Relaxed structures from a DFT study of interstitial H at the quadruple Shockley stacking fault (4,4) on (0001) in SiC (P63mc); 4H polytype

They can include metastable forms, forms that only their symmetry keeps from distorting, and reference structures, such as a clean host or a free molecule. Many lattices were held, and may come from another functional. Learned potentials proposed many of the starting structures, and made any amorphous part.

A periodic cell with the fault and a point defect at one site (144 C, 1 H and 144 Si atoms, charge +1), relaxed in r2SCAN:
289
Lattice="9.2277 -5.3276 0 0 10.6552 0 0 0 30.1986" pbc="T T T"
Si 7.69 -2.666 0.012
Si 3.076 -0.002 0.011
Si 6.152 -0.003 0.011
Si 1.538 2.662 0.012
Si 4.614 2.662 0.012
Si 7.69 2.661 0.012
Si 0 5.325 0.012
Si 3.076 5.325 0.012
Si 6.152 5.325 0.012
Si 1.538 7.989 0.012
Si 4.614 7.989 0.012
Si 0 10.653 0.011
C 7.69 -2.665 1.902
C 3.076 -0.001 1.901
C 6.152 -0.001 1.901
C 1.538 2.663 1.901
C 4.614 2.662 1.901
C 7.69 2.662 1.902
C 0 5.326 1.901
C 3.076 5.326 1.901
C 6.152 5.326 1.901
C 1.538 7.99 1.901
C 4.614 7.99 1.901
C 0 10.654 1.901
Si 4.614 -0.889 2.526
Si 7.69 -0.889 2.526
Si 0 1.775 2.526
Si 3.076 1.775 2.526
Si 6.152 1.775 2.526
Si 1.538 4.439 2.526
Si 4.614 4.438 2.526
Si 7.69 4.438 2.526
Si 0 7.102 2.526
Si 3.076 7.102 2.526
Si 6.152 7.102 2.526
Si 1.538 9.766 2.526
C 6.152 -3.552 4.411
C 1.538 -0.888 4.411
C 4.614 -0.888 4.411
C 7.69 -0.888 4.411
C 0 1.775 4.411
C 3.076 1.775 4.411
C 6.152 1.775 4.411
C 1.538 4.439 4.411
C 4.614 4.439 4.411
C 7.69 4.439 4.411
C 0 7.103 4.411
C 3.076 7.103 4.411
Si 7.69 -4.44 5.041
Si 3.076 -1.776 5.041
Si 6.152 -1.776 5.041
Si 1.538 0.888 5.041
Si 4.614 0.888 5.041
Si 7.69 0.888 5.041
Si 0 3.552 5.041
Si 3.076 3.552 5.04
Si 6.152 3.551 5.041
Si 1.538 6.215 5.041
Si 4.614 6.215 5.041
Si 0 8.879 5.041
C 7.69 -4.439 6.934
C 3.076 -1.775 6.934
C 6.152 -1.775 6.934
C 1.538 0.888 6.934
C 4.614 0.888 6.934
C 7.69 0.888 6.934
C 0 3.552 6.934
C 3.076 3.552 6.934
C 6.152 3.552 6.934
C 1.538 6.216 6.934
C 4.614 6.216 6.934
C 0 8.88 6.934
Si 6.152 -3.551 7.555
Si 1.538 -0.887 7.555
Si 4.614 -0.887 7.555
Si 7.69 -0.888 7.555
Si 0 1.776 7.555
Si 3.076 1.776 7.555
Si 6.152 1.776 7.555
Si 1.538 4.44 7.554
Si 4.614 4.44 7.554
Si 7.69 4.44 7.555
Si 0 7.104 7.555
Si 3.076 7.104 7.555
C 6.152 -3.55 9.445
C 1.538 -0.886 9.445
C 4.614 -0.886 9.445
C 7.69 -0.887 9.445
C 0 1.778 9.445
C 3.076 1.778 9.445
C 6.152 1.777 9.445
C 1.538 4.441 9.445
C 4.614 4.441 9.445
C 7.69 4.441 9.445
C 0 7.105 9.445
C 3.076 7.105 9.445
Si 4.614 -2.661 10.065
Si 7.689 -2.662 10.066
Si 0 0.002 10.066
Si 3.076 0.002 10.066
Si 6.152 0.002 10.066
Si 1.538 2.666 10.065
Si 4.614 2.666 10.065
Si 7.69 2.665 10.066
Si 0 5.329 10.065
Si 3.076 5.33 10.065
Si 6.152 5.329 10.065
Si 1.538 7.994 10.065
C 4.614 -2.659 11.958
C 7.688 -2.662 11.959
C -0.001 0.003 11.959
C 3.076 0.003 11.959
C 6.152 0.003 11.959
C 1.538 2.667 11.96
C 4.614 2.667 11.96
C 7.691 2.666 11.959
C 0 5.33 11.958
C 3.076 5.331 11.959
C 6.152 5.33 11.958
C 1.538 7.996 11.958
Si 7.69 -4.437 12.579
Si 3.076 -1.772 12.578
Si 6.152 -1.772 12.579
Si 9.225 -1.773 12.574
Si 1.537 0.89 12.576
Si 4.615 0.89 12.576
Si 7.69 0.891 12.579
Si 3.076 3.556 12.573
Si 6.154 3.554 12.574
Si 1.537 6.221 12.574
Si 4.615 6.221 12.574
Si 0 8.883 12.579
C 7.69 -4.436 14.473
C 3.076 -1.771 14.472
C 6.152 -1.771 14.473
C 9.223 -1.773 14.469
C 1.536 0.891 14.471
C 4.616 0.891 14.471
C 7.69 0.892 14.473
C 3.076 3.559 14.476
C 6.156 3.555 14.469
C 1.537 6.225 14.468
C 4.616 6.225 14.468
C 0 8.885 14.473
Si 6.155 -3.544 15.097
Si 9.226 -3.548 15.097
Si 1.538 -0.885 15.099
Si 4.614 -0.885 15.099
Si 7.687 -0.883 15.1
Si 3.076 1.77 15.076
Si 6.154 1.779 15.097
Si 9.225 1.783 15.097
Si 7.692 4.445 15.1
Si 1.523 4.453 15.071
Si 4.629 4.453 15.071
Si 3.076 7.111 15.095
C 6.154 -3.543 16.995
C 9.225 -3.547 16.996
C 1.539 -0.88 16.999
C 4.613 -0.879 16.999
C 7.692 -0.884 17
C 3.076 1.789 16.988
C 6.154 1.78 16.996
C 9.226 1.784 16.995
C 7.688 4.444 17
C 1.516 4.462 16.982
C 4.635 4.462 16.982
C 3.076 7.111 16.994
Si 3.076 3.613 17.405
Si 7.686 -4.437 17.624
Si 3.076 -1.768 17.623
Si 6.152 -1.77 17.623
Si 9.218 -1.78 17.626
Si 1.524 0.891 17.621
Si 4.628 0.891 17.621
Si 7.693 0.891 17.624
Si 6.162 3.548 17.626
Si 1.534 6.238 17.616
Si 4.618 6.238 17.616
Si -0.001 8.885 17.623
H 3.074 2.663 18.835
C 3.076 -1.776 19.51
C 6.149 -1.78 19.51
C 9.223 -1.777 19.517
C 1.536 0.892 19.516
C 4.616 0.891 19.516
C 7.691 0.886 19.511
C 6.157 3.551 19.517
C 1.538 6.205 19.501
C 4.614 6.205 19.501
C 7.689 6.213 19.511
C 0.003 8.875 19.51
C 3.076 3.494 19.577
Si 7.68 -2.669 20.148
Si 6.157 -0.008 20.146
Si 9.223 -0.001 20.147
Si 7.699 2.658 20.148
Si 3.076 5.348 20.123
Si 6.156 5.327 20.147
Si 9.223 5.32 20.146
Si 1.54 7.99 20.143
Si 4.612 7.99 20.143
Si 3.076 -0.005 20.151
Si 1.472 2.638 20.209
Si 4.68 2.638 20.209
C 7.688 -2.67 22.03
C 3.076 -0.006 22.03
C 6.153 -0.007 22.029
C 7.691 2.657 22.03
C 0 5.323 22.028
C 3.076 5.302 22.004
C 6.152 5.323 22.028
C 9.227 5.321 22.029
C 1.539 7.983 22.024
C 4.613 7.983 22.024
C 1.527 2.652 22.06
C 4.624 2.652 22.06
Si 9.215 -3.565 22.678
Si 4.615 -0.896 22.662
Si 7.69 -0.895 22.663
Si 3.076 1.763 22.675
Si 6.164 1.762 22.678
Si 1.532 4.435 22.667
Si 4.619 4.435 22.667
Si 7.69 4.433 22.663
Si 0.001 7.098 22.663
Si 3.076 7.094 22.652
Si 6.15 7.098 22.663
Si 1.537 9.759 22.662
C 4.614 -0.894 24.541
C 7.691 -0.893 24.543
C 3.076 1.769 24.549
C 1.539 4.436 24.543
C 4.613 4.436 24.543
C 7.689 4.435 24.543
C 0.001 7.098 24.542
C 3.076 7.093 24.534
C 6.151 7.099 24.542
C 1.538 9.761 24.541
C 9.224 -3.56 24.551
C 6.155 1.768 24.551
Si 6.152 -1.781 25.18
Si 1.537 0.88 25.183
Si 4.615 0.88 25.183
Si 7.693 0.881 25.184
Si -0.001 3.546 25.181
Si 3.076 3.547 25.181
Si 6.153 3.546 25.181
Si 1.538 6.211 25.179
Si 4.614 6.211 25.179
Si 7.687 6.209 25.184
Si 0 8.874 25.18
Si 3.076 8.872 25.175
C 6.152 -1.78 27.066
C 1.538 0.883 27.068
C 4.614 0.883 27.068
C 7.691 0.884 27.069
C 0.001 3.548 27.067
C 3.076 3.548 27.067
C 6.151 3.548 27.067
C 1.538 6.212 27.066
C 4.613 6.212 27.066
C 7.688 6.211 27.069
C 0 8.876 27.066
C 3.076 8.874 27.063
Si 4.614 -0.893 27.695
Si 7.69 -0.892 27.696
Si 0 1.772 27.696
Si 3.076 1.772 27.696
Si 6.152 1.772 27.696
Si 1.538 4.436 27.695
Si 4.614 4.437 27.695
Si 7.689 4.436 27.696
Si 0.001 7.1 27.696
Si 3.076 7.1 27.695
Si 6.151 7.1 27.696
Si 1.538 9.763 27.695
C 4.614 -0.891 29.576
C 7.69 -0.891 29.577
C 0 1.773 29.577
C 3.076 1.774 29.577
C 6.152 1.773 29.577
C 1.538 4.438 29.577
C 4.614 4.438 29.577
C 7.69 4.437 29.577
C 0 7.101 29.577
C 3.076 7.101 29.576
C 6.152 7.101 29.577
C 1.538 9.764 29.576

A periodic cell with the fault and a point defect at one site (144 C, 1 H and 144 Si atoms, charge +1), relaxed in r2SCAN:
289
Lattice="9.2277 -5.3276 0 0 10.6552 0 0 0 30.1986" pbc="T T T"
Si 9.226 -5.322 -0.002
Si 4.614 -2.659 0
Si 7.687 -2.657 0.001
Si 6.154 0.005 -0.002
Si 9.225 0.009 -0.002
Si 7.692 2.671 0.001
Si 6.154 5.336 -0.002
Si 1.538 7.996 0
C 9.225 -5.321 1.897
C 4.613 -2.654 1.9
C 7.691 -2.657 1.9
C 3.076 0.017 1.892
C 6.155 0.006 1.897
C 9.225 0.01 1.896
C 1.517 2.687 1.883
C 4.634 2.687 1.884
C 7.688 2.67 1.9
C 3.076 5.337 1.895
C 6.154 5.338 1.896
C 1.539 8.002 1.9
Si 3.075 1.84 2.328
Si 9.218 -3.553 2.525
Si 6.152 -3.544 2.523
Si 4.627 -0.883 2.521
Si 7.693 -0.883 2.524
Si 6.161 1.775 2.525
Si 7.687 4.445 2.524
Si 1.533 4.463 2.516
Si 4.619 4.463 2.516
Si 0 7.111 2.523
Si 3.076 7.114 2.523
Si 1.525 9.772 2.521
H 3.09 0.852 3.759
C 9.221 -3.551 4.415
C 1.536 -0.882 4.417
C 4.616 -0.882 4.417
C 7.69 -0.889 4.412
C 6.158 1.777 4.415
C 1.538 4.429 4.401
C 4.615 4.43 4.401
C 7.69 4.439 4.412
C 0.004 7.1 4.41
C 3.076 7.105 4.41
C 6.148 7.1 4.41
C 3.075 1.72 4.457
Si 3.077 3.574 5.027
Si 1.541 6.215 5.048
Si 4.611 6.215 5.048
Si 6.155 -1.783 5.051
Si 9.222 -1.777 5.051
Si 1.47 0.866 5.11
Si 4.683 0.866 5.112
Si 7.7 0.884 5.052
Si 9.225 3.544 5.051
Si 6.158 3.551 5.051
Si 7.679 6.212 5.052
Si 3.076 8.876 5.058
C 6.151 -1.783 6.939
C 9.226 -1.782 6.938
C 7.692 0.883 6.94
C 3.076 3.529 6.911
C 6.154 3.546 6.938
C 1.54 6.207 6.935
C 4.612 6.207 6.935
C 7.688 6.21 6.94
C 0.001 8.872 6.939
C 3.076 8.875 6.944
C 1.528 0.879 6.967
C 4.624 0.879 6.968
Si 9.216 -3.553 7.584
Si 4.617 -0.903 7.584
Si 7.689 -0.893 7.572
Si 3.076 1.766 7.579
Si 6.164 1.775 7.585
Si 1.536 4.431 7.563
Si 4.616 4.431 7.563
Si 7.691 4.435 7.572
Si 0.002 7.096 7.571
Si 3.076 7.096 7.571
Si 6.15 7.096 7.571
Si 1.535 9.753 7.583
C 1.541 4.432 9.444
C 4.611 4.432 9.444
C 9.224 -3.555 9.458
C 4.615 -0.895 9.458
C 7.689 -0.893 9.451
C 3.076 1.772 9.453
C 6.155 1.773 9.459
C 7.69 4.435 9.451
C 0.002 7.098 9.451
C 3.076 7.098 9.451
C 6.15 7.098 9.451
C 1.537 9.761 9.458
Si 7.686 -2.667 10.087
Si 3.076 -0.006 10.088
Si 6.153 -0.005 10.088
Si 1.537 2.66 10.086
Si 4.615 2.66 10.086
Si 7.693 2.66 10.088
Si 0.001 5.322 10.081
Si 3.076 5.322 10.081
Si 6.151 5.322 10.081
Si 9.226 5.323 10.088
Si 1.539 7.985 10.087
Si 4.613 7.985 10.087
C 7.688 -2.667 11.967
C 3.076 -0.003 11.967
C 6.152 -0.003 11.967
C 1.538 2.661 11.965
C 4.614 2.661 11.965
C 7.691 2.661 11.967
C 0.001 5.324 11.963
C 3.076 5.324 11.963
C 6.151 5.324 11.963
C 1.538 7.988 11.967
C 4.613 7.988 11.967
C -0.001 10.652 11.967
Si 6.151 -1.779 12.597
Si 1.538 0.885 12.596
Si 4.614 0.885 12.596
Si 7.691 0.885 12.596
Si -0.001 3.549 12.596
Si 3.076 3.549 12.596
Si 6.152 3.549 12.596
Si 1.538 6.212 12.595
Si 4.613 6.212 12.595
Si 7.688 6.212 12.595
Si 0.001 8.877 12.597
Si 3.076 8.876 12.597
C 6.151 -1.778 14.479
C 1.538 0.886 14.478
C 4.614 0.886 14.478
C 7.69 0.886 14.477
C 0 3.55 14.477
C 3.076 3.55 14.477
C 6.152 3.55 14.477
C 1.538 6.213 14.477
C 4.614 6.213 14.477
C 7.689 6.214 14.477
C 0 8.878 14.479
C 3.076 8.878 14.478
Si 4.614 -0.889 15.111
Si 7.69 -0.89 15.111
Si -0.001 1.774 15.11
Si 3.076 1.774 15.111
Si 6.152 1.774 15.111
Si 1.538 4.438 15.111
Si 4.614 4.438 15.111
Si 7.69 4.438 15.111
Si 0 7.102 15.111
Si 3.076 7.102 15.111
Si 6.151 7.102 15.111
Si 1.538 9.766 15.111
C 6.152 -3.552 17.001
C 1.538 -0.888 17.001
C 4.614 -0.888 17.001
C 7.69 -0.888 17.001
C 0 1.775 17
C 3.076 1.776 17.001
C 6.152 1.775 17
C 1.538 4.439 17
C 4.614 4.439 17
C 7.69 4.439 17.001
C 0 7.103 17.001
C 3.076 7.103 17
Si 7.69 -4.44 17.625
Si 3.076 -1.776 17.625
Si 6.152 -1.776 17.625
Si 1.538 0.888 17.625
Si 4.614 0.888 17.625
Si 7.69 0.888 17.625
Si 0 3.551 17.625
Si 3.076 3.551 17.625
Si 6.152 3.551 17.625
Si 1.538 6.215 17.625
Si 4.614 6.215 17.625
Si 0 8.879 17.625
C 7.69 -4.439 19.512
C 3.076 -1.775 19.512
C 6.152 -1.775 19.512
C 1.538 0.889 19.512
C 4.614 0.889 19.512
C 7.69 0.889 19.512
C 0 3.552 19.512
C 3.076 3.553 19.512
C 6.152 3.552 19.512
C 1.538 6.216 19.512
C 4.614 6.216 19.512
C 0 8.88 19.512
Si 4.614 -2.663 20.136
Si 7.69 -2.663 20.136
Si 0 0.001 20.136
Si 3.076 0.001 20.136
Si 6.152 0.001 20.136
Si 1.538 2.665 20.136
Si 4.614 2.665 20.136
Si 7.69 2.665 20.136
Si 0 5.329 20.136
Si 3.076 5.329 20.136
Si 6.152 5.329 20.136
Si 1.538 7.992 20.136
C 4.614 -2.662 22.025
C 7.69 -2.662 22.025
C 0 0.002 22.025
C 3.076 0.002 22.025
C 6.152 0.002 22.025
C 1.538 2.666 22.026
C 4.614 2.666 22.025
C 7.69 2.666 22.025
C 0 5.329 22.025
C 3.076 5.329 22.025
C 6.152 5.329 22.025
C 1.538 7.993 22.025
Si 6.152 -3.55 22.647
Si 1.538 -0.886 22.647
Si 4.614 -0.886 22.647
Si 7.69 -0.886 22.647
Si 0 1.778 22.647
Si 3.076 1.778 22.647
Si 6.152 1.778 22.647
Si 1.538 4.442 22.647
Si 4.614 4.442 22.647
Si 7.69 4.442 22.647
Si 0 7.105 22.647
Si 3.076 7.106 22.647
C 6.152 -3.549 24.537
C 1.538 -0.885 24.538
C 4.614 -0.885 24.538
C 7.69 -0.885 24.537
C 0 1.778 24.538
C 3.076 1.779 24.538
C 6.152 1.778 24.538
C 1.538 4.443 24.538
C 4.614 4.443 24.538
C 7.69 4.442 24.537
C 0 7.106 24.537
C 3.076 7.107 24.537
Si 7.689 -4.437 25.163
Si 3.076 -1.773 25.163
Si 6.152 -1.773 25.163
Si 1.538 0.891 25.162
Si 4.614 0.891 25.162
Si 7.69 0.891 25.163
Si 0 3.555 25.162
Si 3.076 3.555 25.162
Si 6.152 3.555 25.162
Si 1.538 6.219 25.163
Si 4.614 6.219 25.163
Si 0 8.882 25.163
C 7.688 -4.436 27.06
C 3.076 -1.771 27.061
C 6.152 -1.772 27.061
C 1.537 0.892 27.061
C 4.614 0.892 27.061
C 7.691 0.892 27.06
C 0 3.556 27.06
C 3.076 3.557 27.06
C 6.152 3.556 27.06
C 1.538 6.221 27.06
C 4.614 6.221 27.06
C -0.001 8.883 27.061
Si 6.151 -3.547 27.679
Si 9.225 -3.548 27.674
Si 1.537 -0.884 27.676
Si 4.615 -0.884 27.676
Si 7.69 -0.884 27.678
Si 3.076 1.781 27.673
Si 6.154 1.78 27.674
Si 1.537 4.447 27.674
Si 4.614 4.447 27.674
Si 7.689 4.444 27.678
Si 0 7.108 27.679
Si 3.076 7.109 27.678
C 6.151 -3.545 29.572
C 9.223 -3.547 29.568
C 1.536 -0.883 29.571
C 4.615 -0.883 29.571
C 7.69 -0.882 29.572
C 3.076 1.784 29.574
C 6.156 1.78 29.568
C 7.69 4.445 29.572
C 1.536 4.45 29.567
C 4.615 4.45 29.567
C 0 7.11 29.572
C 3.076 7.11 29.572
Si 3.076 -0.002 30.179
Si 1.524 2.678 30.172
Si 4.627 2.678 30.172
Si 3.076 5.337 30.195

A periodic cell with the fault and a point defect at one site (144 C, 1 H and 144 Si atoms, charge +1), relaxed in r2SCAN:
289
Lattice="9.2277 -5.3276 0 0 10.6552 0 0 0 30.1986" pbc="T T T"
Si 6.152 0.001 -0.001
Si 4.615 2.663 0.001
Si 0 5.326 0
Si 3.079 5.325 -0.001
Si 4.614 7.989 0
H 1.021 0.525 1.751
C 4.616 -2.664 1.898
C 7.667 -2.642 1.893
C 0.031 0.029 1.854
C 3.071 -0.011 1.905
C 6.154 0.012 1.896
C 1.529 2.661 1.903
C 4.617 2.663 1.897
C 7.708 2.678 1.896
C 0.003 5.325 1.897
C 3.09 5.32 1.896
C 6.181 5.331 1.896
C 1.546 7.958 1.893
Si 6.147 -3.547 2.531
Si 4.629 -0.889 2.53
Si 7.686 -0.868 2.529
Si 3.085 1.78 2.538
Si 6.155 1.783 2.528
Si 1.547 4.447 2.529
Si 4.626 4.435 2.528
Si 7.682 4.427 2.55
Si 0.002 7.09 2.532
Si 3.095 7.085 2.53
Si 9.179 -3.447 2.569
Si 1.617 9.659 2.582
C 6.156 -3.55 4.412
C 9.227 -3.547 4.42
C 4.62 -0.887 4.412
C 7.694 -0.885 4.412
C 3.081 1.777 4.414
C 6.159 1.779 4.41
C 1.545 4.441 4.412
C 4.623 4.44 4.41
C 7.708 4.447 4.411
C 0.006 7.102 4.413
C 3.083 7.101 4.412
C 1.544 9.76 4.425
Si 7.688 -4.434 5.059
Si 3.095 -1.784 5.062
Si 6.158 -1.774 5.053
Si 1.547 0.892 5.051
Si 4.622 0.889 5.052
Si 7.694 0.889 5.053
Si 0.005 3.566 5.059
Si 3.083 3.555 5.052
Si 6.157 3.552 5.051
Si 1.545 6.215 5.053
Si 4.62 6.214 5.053
Si 0.005 8.869 5.061
C 7.694 -4.439 6.939
C 3.083 -1.776 6.941
C 6.157 -1.775 6.938
C 1.542 0.888 6.934
C 4.62 0.889 6.937
C 7.695 0.889 6.938
C 0.006 3.554 6.94
C 3.082 3.553 6.937
C 6.16 3.554 6.935
C 1.543 6.216 6.938
C 4.619 6.216 6.938
C 0.005 8.879 6.94
Si 6.155 -3.55 7.571
Si 1.543 -0.888 7.571
Si 4.621 -0.886 7.571
Si 7.694 -0.886 7.571
Si 0.005 1.777 7.57
Si 3.082 1.777 7.568
Si 6.158 1.777 7.569
Si 1.545 4.441 7.571
Si 4.62 4.441 7.569
Si 7.695 4.44 7.572
Si 0.005 7.102 7.572
Si 3.081 7.102 7.572
C 6.156 -3.551 9.45
C 1.542 -0.887 9.449
C 4.618 -0.887 9.45
C 7.694 -0.887 9.45
C 0.004 1.776 9.449
C 3.079 1.776 9.448
C 6.156 1.777 9.449
C 1.542 4.44 9.45
C 4.618 4.44 9.449
C 7.694 4.44 9.45
C 0.004 7.104 9.45
C 3.08 7.104 9.45
Si 4.618 -2.663 10.082
Si 7.693 -2.663 10.081
Si 0.004 0.001 10.082
Si 3.08 0.001 10.081
Si 6.156 0.001 10.082
Si 1.542 2.664 10.081
Si 4.618 2.664 10.081
Si 7.693 2.664 10.082
Si 0.004 5.328 10.082
Si 3.08 5.328 10.082
Si 6.155 5.328 10.082
Si 1.542 7.992 10.082
C 4.617 -2.663 11.963
C 7.693 -2.663 11.963
C 0.003 0 11.963
C 3.078 0 11.963
C 6.155 0 11.963
C 1.541 2.664 11.962
C 4.616 2.664 11.962
C 7.692 2.664 11.963
C 0.003 5.328 11.963
C 3.079 5.328 11.963
C 6.154 5.328 11.963
C 1.541 7.992 11.963
Si 7.692 -4.439 12.592
Si 3.079 -1.775 12.592
Si 6.155 -1.776 12.592
Si 1.541 0.888 12.592
Si 4.616 0.888 12.592
Si 7.692 0.888 12.592
Si 0.003 3.552 12.592
Si 3.079 3.552 12.592
Si 6.154 3.552 12.592
Si 1.541 6.216 12.592
Si 4.616 6.216 12.592
Si 0.002 8.88 12.592
C 7.692 -4.44 14.475
C 3.078 -1.776 14.475
C 6.154 -1.776 14.475
C 1.54 0.888 14.475
C 4.616 0.888 14.475
C 7.692 0.888 14.475
C 0.002 3.552 14.475
C 3.078 3.552 14.475
C 6.154 3.552 14.475
C 1.54 6.216 14.475
C 4.616 6.216 14.475
C 0.002 8.88 14.475
Si 6.154 -3.552 15.107
Si 1.54 -0.888 15.107
Si 4.616 -0.888 15.107
Si 7.692 -0.888 15.107
Si 0.002 1.776 15.107
Si 3.078 1.776 15.107
Si 6.154 1.776 15.107
Si 1.54 4.44 15.107
Si 4.616 4.44 15.107
Si 7.692 4.44 15.107
Si 0.002 7.104 15.107
Si 3.078 7.104 15.107
C 6.154 -3.552 16.998
C 1.54 -0.888 16.998
C 4.616 -0.888 16.998
C 7.691 -0.888 16.998
C 0.002 1.776 16.998
C 3.078 1.776 16.998
C 6.153 1.776 16.998
C 1.54 4.44 16.998
C 4.616 4.439 16.998
C 7.691 4.439 16.998
C 0.002 7.103 16.998
C 3.078 7.103 16.998
Si 7.691 -4.44 17.622
Si 3.077 -1.776 17.622
Si 6.153 -1.776 17.622
Si 1.54 0.888 17.622
Si 4.615 0.888 17.622
Si 7.691 0.888 17.622
Si 0.002 3.552 17.622
Si 3.078 3.552 17.622
Si 6.153 3.551 17.622
Si 1.539 6.215 17.622
Si 4.616 6.215 17.622
Si 0.002 8.879 17.622
C 7.691 -4.44 19.509
C 3.077 -1.776 19.509
C 6.153 -1.776 19.509
C 1.539 0.888 19.51
C 4.615 0.888 19.51
C 7.691 0.887 19.509
C 0.001 3.551 19.509
C 3.077 3.551 19.509
C 6.153 3.551 19.509
C 1.539 6.215 19.509
C 4.615 6.215 19.509
C 0.001 8.879 19.509
Si 4.615 -2.664 20.133
Si 7.691 -2.664 20.133
Si 0.001 0 20.133
Si 3.077 0 20.133
Si 6.153 -0.001 20.133
Si 1.54 2.663 20.133
Si 4.615 2.663 20.133
Si 7.691 2.663 20.133
Si 0.001 5.327 20.133
Si 3.077 5.327 20.133
Si 6.153 5.327 20.133
Si 1.539 7.991 20.133
C 4.614 -2.664 22.023
C 7.69 -2.664 22.023
C 0.001 0 22.023
C 3.077 0 22.023
C 6.152 -0.001 22.023
C 1.539 2.663 22.023
C 4.615 2.663 22.023
C 7.69 2.663 22.023
C 0.001 5.327 22.023
C 3.076 5.327 22.023
C 6.152 5.327 22.023
C 1.539 7.991 22.023
Si 6.152 -3.552 22.644
Si 1.539 -0.888 22.644
Si 4.615 -0.888 22.644
Si 7.69 -0.888 22.644
Si 0.001 1.776 22.644
Si 3.077 1.776 22.645
Si 6.152 1.775 22.644
Si 1.539 4.439 22.644
Si 4.614 4.439 22.644
Si 7.69 4.439 22.644
Si 0.001 7.103 22.644
Si 3.077 7.103 22.644
C 6.152 -3.552 24.536
C 1.539 -0.889 24.536
C 4.614 -0.889 24.536
C 7.69 -0.888 24.536
C 0.001 1.776 24.536
C 3.076 1.775 24.537
C 6.152 1.774 24.536
C 1.538 4.439 24.536
C 4.613 4.439 24.536
C 7.69 4.439 24.535
C 0 7.102 24.536
C 3.076 7.102 24.536
Si 7.69 -4.44 25.158
Si 3.077 -1.777 25.16
Si 6.152 -1.777 25.161
Si 1.539 0.888 25.16
Si 4.614 0.887 25.161
Si 7.69 0.887 25.16
Si 0 3.552 25.159
Si 3.076 3.551 25.161
Si 6.15 3.55 25.157
Si 1.538 6.215 25.161
Si 4.614 6.215 25.16
Si 0.001 8.878 25.158
C 6.152 -1.777 27.06
C 1.538 0.887 27.06
C 4.613 0.887 27.061
C 7.689 0.888 27.059
C 6.148 3.549 27.055
C 0 3.554 27.058
C 3.075 3.55 27.062
C 1.538 6.215 27.06
C 4.614 6.214 27.059
C 7.689 6.215 27.056
C 0 8.877 27.057
C 3.078 8.877 27.059
Si 9.226 -3.548 27.666
Si 4.615 -0.889 27.677
Si 7.689 -0.887 27.676
Si 3.076 1.775 27.679
Si 6.151 1.774 27.676
Si 1.538 4.439 27.677
Si 4.613 4.438 27.677
Si 7.684 4.435 27.66
Si 0 7.101 27.675
Si 3.077 7.101 27.676
Si 6.151 7.103 27.675
Si 1.54 9.764 27.668
C 9.223 -3.551 29.564
C 4.614 -0.89 29.572
C 7.689 -0.887 29.569
C 3.074 1.773 29.577
C 6.152 1.775 29.571
C 1.538 4.439 29.572
C 4.615 4.438 29.572
C 7.677 4.431 29.556
C 0 7.101 29.57
C 3.077 7.101 29.57
C 6.151 7.102 29.57
C 1.535 9.763 29.568
Si 9.205 5.318 30.116
Si 7.684 -2.659 30.19
Si 3.079 -0.006 30.193
Si 1.536 2.667 30.194
Si 7.691 2.659 30.193
Si 6.15 5.328 30.193
Si 1.539 7.983 30.19
